Relaxed crystal structures

CaMgTl (P-62m), relaxed in r2SCAN:
{"group": "P-62m", "cell": {"a": 8.034, "c": 4.39}, "sites": [["Ca", "3f", 0.5872, 0, 0], ["Mg", "3g", 0.2462, 0, 0.5], ["Tl", "2d", "1/3", "2/3", 0.5], ["Tl", "1a", 0, 0, 0]]}

CaGaAl (P-6m2), relaxed in PBEsol:
{"group": "P-6m2", "cell": {"a": 4.468, "c": 3.703}, "sites": [["Ca", "1a", 0, 0, 0], ["Al", "1d", "1/3", "2/3", 0.5], ["Ga", "1f", "2/3", "1/3", 0.5]]}

CaTlIn (P63mc), relaxed in r2SCAN:
{"group": "P6_3mc", "cell": {"a": 4.936, "c": 7.897}, "sites": [["Ca", "2a", 0, 0, 0.25], ["In", "2b", "1/3", "2/3", 0.4563], ["Tl", "2b", "1/3", "2/3", 0.0581]]}

CaInAl (P63mc), relaxed in r2SCAN:
{"group": "P6_3mc", "cell": {"a": 4.748, "c": 7.573}, "sites": [["Ca", "2a", 0, 0, 0.25], ["In", "2b", "1/3", "2/3", 0.4569], ["Al", "2b", "1/3", "2/3", 0.0497]]}

CaMgIn (P-62m), relaxed in PBEsol:
{"group": "P-62m", "cell": {"a": 8.449, "c": 3.803}, "sites": [["Ca", "3f", 0.6111, 0, 0], ["Mg", "3g", 0.2751, 0, 0.5], ["In", "2d", "1/3", "2/3", 0.5], ["In", "1a", 0, 0, 0]]}

CaMgGa (P-62m), relaxed in r2SCAN:
{"group": "P-62m", "cell": {"a": 7.84, "c": 4.085}, "sites": [["Ca", "3f", 0.5894, 0, 0], ["Mg", "3g", 0.25, 0, 0.5], ["Ga", "2d", "1/3", "2/3", 0.5], ["Ga", "1a", 0, 0, 0]]}
